Relaxed surfaces of Ti (P63/mmc)

Miller indices refer to the conventional cell with roughly a = 2.9 Å, c = 4.7 Å. A slab's termination, or an adsorbate's site, needn't be the most stable one. Unless it was free, the lattice is the bulk crystal's, which may come from another functional.

A (10-11) slab with H added as an adsorbate (HTi16), relaxed in RPBE with the first 8 atoms held:
17
Lattice="1.4833 5.353 0 -5.9333 0 0 0 0 21.8375" pbc="T T F"
Ti -2.967 2.226 6.2
Ti 0 2.226 6.2
Ti -4.45 4.647 6.584
Ti -1.483 4.647 6.584
Ti -4.45 1.069 8.328
Ti -1.483 1.069 8.328
Ti -2.967 3.524 8.703
Ti 0 3.524 8.703
Ti -4.453 5.143 10.636
Ti -1.481 5.142 10.647
Ti -1.485 2.247 11
Ti -4.445 2.253 11.008
Ti -0.003 4.023 12.73
Ti -2.961 4.034 12.763
Ti -2.987 1.12 13.144
Ti 0.024 1.106 13.141
H -4.446 0.193 14.126

A (10-11) slab with H added as an adsorbate (HTi16), relaxed in RPBE with the first 8 atoms held:
17
Lattice="1.4833 5.353 0 -5.9333 0 0 0 0 21.8375" pbc="T T F"
Ti -2.967 2.226 6.2
Ti 0 2.226 6.2
Ti -4.45 4.647 6.584
Ti -1.483 4.647 6.584
Ti -4.45 1.069 8.328
Ti -1.483 1.069 8.328
Ti -2.967 3.524 8.703
Ti 0 3.524 8.703
Ti -4.457 5.124 10.614
Ti -1.477 5.176 10.638
Ti -4.454 2.216 11.014
Ti -1.475 2.299 11.013
Ti -0.073 4.033 12.819
Ti -2.904 4.082 12.806
Ti -0.01 1.094 13.074
Ti -2.952 1.086 13.184
H -1.482 4.663 14.065

A (10-11) slab with OH added as an adsorbate (HOTi16), relaxed in RPBE with the first 8 atoms held:
18
Lattice="1.4833 5.353 0 -5.9333 0 0 0 0 21.8375" pbc="T T F"
Ti -2.967 2.226 6.2
Ti 0 2.226 6.2
Ti -4.45 4.647 6.584
Ti -1.483 4.647 6.584
Ti -4.45 1.069 8.328
Ti -1.483 1.069 8.328
Ti -2.967 3.524 8.703
Ti 0 3.524 8.703
Ti -1.488 5.111 10.65
Ti -4.443 5.153 10.651
Ti -1.488 2.214 11.044
Ti -4.457 2.278 10.961
Ti -3.016 3.981 12.692
Ti 0.054 3.998 12.741
Ti -3.035 1.131 13.151
Ti 0.032 1.16 13.168
O -1.512 0.303 14.274
H -1.503 0.031 15.207

A (10-11) slab with OH added as an adsorbate (HOTi16), relaxed in RPBE with the first 8 atoms held:
18
Lattice="1.4833 5.353 0 -5.9333 0 0 0 0 21.8375" pbc="T T F"
Ti -2.967 2.226 6.2
Ti 0 2.226 6.2
Ti -4.45 4.647 6.584
Ti -1.483 4.647 6.584
Ti -4.45 1.069 8.328
Ti -1.483 1.069 8.328
Ti -2.967 3.524 8.703
Ti 0 3.524 8.703
Ti -4.434 5.121 10.625
Ti -1.499 5.124 10.71
Ti -1.491 2.239 11.047
Ti -4.452 2.278 10.95
Ti 0.018 3.986 12.841
Ti -2.975 3.976 12.909
Ti 0.039 1.118 12.996
Ti -3.106 1.066 13.193
O -1.435 4.604 14.27
H -1.409 4.469 15.23
